Relaxed structures: Fm-3m Ag(111) on P-421c Pd4S(100)

4 cells of Ag(111) on 1 of Pd4S(100), with [1-21] along [010]; the film is strained by +2.7% and −3.0% in the plane and +0.3% along its normal. The learned potential PET-MAD placed the film on the substrate, for up to three pairs of terminations. DFT then relaxed up to 6 Å on each side of the interface, with the rest of the substrate held and the rest of the film rigid, and the same atoms of each slab alone.

The interface (Ag20Pd20S5), relaxed in r2SCAN+rVV10:
45
Lattice="5.1356 0 0 0 5.5993 0 0 0 38.4" pbc="T T F"
S 2.715 3.043 7.583
Pd 3.873 4.874 8.464
Pd 4.485 2.087 8.682
Pd 1.921 1.226 8.862
Pd 1.306 4.008 9.135
S 0.151 0.277 10.001
Pd 3.543 3.659 10.837
Pd 3.391 0.851 11.268
Pd 0.799 2.11 11.422
Pd 1.077 4.847 11.853
S 2.591 2.806 12.695
Pd 3.944 4.717 13.385
Pd 4.378 1.918 13.819
Pd 1.81 0.882 14.003
Pd 1.359 3.683 14.4
S 5.115 0.07 15.182
Pd 3.803 3.74 15.955
Pd 3.274 0.88 16.445
Pd 0.69 1.867 16.673
Pd 1.165 4.675 16.927
S 2.573 2.873 17.618
Pd 3.706 4.544 18.877
Pd 3.732 1.65 19.137
Pd 1.088 0.392 19.204
Pd 0.99 3.155 19.236
Ag 4.573 0.28 21.392
Ag 2.005 1.739 21.433
Ag 4.513 3.109 21.424
Ag 2.043 4.544 21.364
Ag 2.924 0.321 23.744
Ag 0.346 1.712 23.749
Ag 0.362 4.512 23.737
Ag 2.91 3.129 23.764
Ag 1.273 0.318 26.099
Ag 3.841 1.718 26.099
Ag 1.273 3.118 26.099
Ag 3.841 4.518 26.099
Ag 4.757 0.316 28.445
Ag 2.19 1.716 28.445
Ag 4.757 3.116 28.445
Ag 2.19 4.516 28.445
Ag 3.107 0.317 30.811
Ag 0.54 1.716 30.811
Ag 3.107 3.116 30.811
Ag 0.54 4.516 30.811

The strained slab of Fm-3m Ag(111) alone (Ag20), relaxed in r2SCAN+rVV10:
20
Lattice="5.1356 0 0 0 5.5993 0 0 0 23.04" pbc="T T F"
Ag 4.568 0.316 6.809
Ag 2 1.715 6.809
Ag 4.57 3.115 6.809
Ag 2 4.514 6.809
Ag 2.917 0.317 9.174
Ag 0.349 1.717 9.173
Ag 2.917 3.116 9.174
Ag 0.349 4.516 9.172
Ag 1.269 0.318 11.52
Ag 3.837 1.718 11.52
Ag 1.269 3.118 11.52
Ag 3.837 4.518 11.52
Ag 4.754 0.316 13.865
Ag 2.186 1.716 13.865
Ag 4.754 3.116 13.865
Ag 2.186 4.516 13.865
Ag 3.104 0.317 16.231
Ag 0.536 1.716 16.231
Ag 3.104 3.116 16.231
Ag 0.536 4.516 16.231

The interface (Ag20Pd20S5), relaxed in r2SCAN+rVV10:
45
Lattice="5.1356 0 0 0 5.5993 0 0 0 36" pbc="T T F"
Pd 3.388 5.065 6.557
Pd 4.132 2.45 6.959
Pd 0.961 4.241 7.253
Pd 1.669 1.624 7.368
S 4.918 0.487 7.781
Pd 3.116 3.959 8.977
Pd 3.356 1.111 9.454
Pd 0.556 2.837 9.729
Pd 0.802 5.594 9.793
S 2.556 2.82 10.851
Pd 3.944 4.717 11.53
Pd 4.378 1.918 11.964
Pd 1.81 0.882 12.148
Pd 1.376 3.682 12.583
S 5.13 0.013 13.349
Pd 3.757 3.699 14.058
Pd 3.334 0.91 14.557
Pd 0.746 1.923 14.759
Pd 1.204 4.723 15.161
S 2.599 2.785 15.875
Pd 3.906 4.662 16.615
Pd 4.435 2.023 17.249
Pd 1.941 0.987 17.377
Pd 1.477 3.75 17.754
S 0.051 0.004 18.171
Ag 3.609 3.509 19.7
Ag 3.497 0.763 19.976
Ag 0.988 2.111 19.972
Ag 1.124 4.866 20.284
Ag 2.654 2.156 22.302
Ag 0.098 0.741 22.387
Ag 0.063 3.496 22.388
Ag 2.749 4.941 22.414
Ag 1.762 0.733 24.726
Ag 4.33 2.132 24.726
Ag 1.762 3.532 24.726
Ag 4.33 4.932 24.726
Ag 3.413 0.731 27.072
Ag 0.845 2.131 27.072
Ag 3.413 3.531 27.072
Ag 0.845 4.93 27.072
Ag 5.063 0.731 29.438
Ag 2.495 2.131 29.438
Ag 5.063 3.531 29.438
Ag 2.495 4.931 29.438
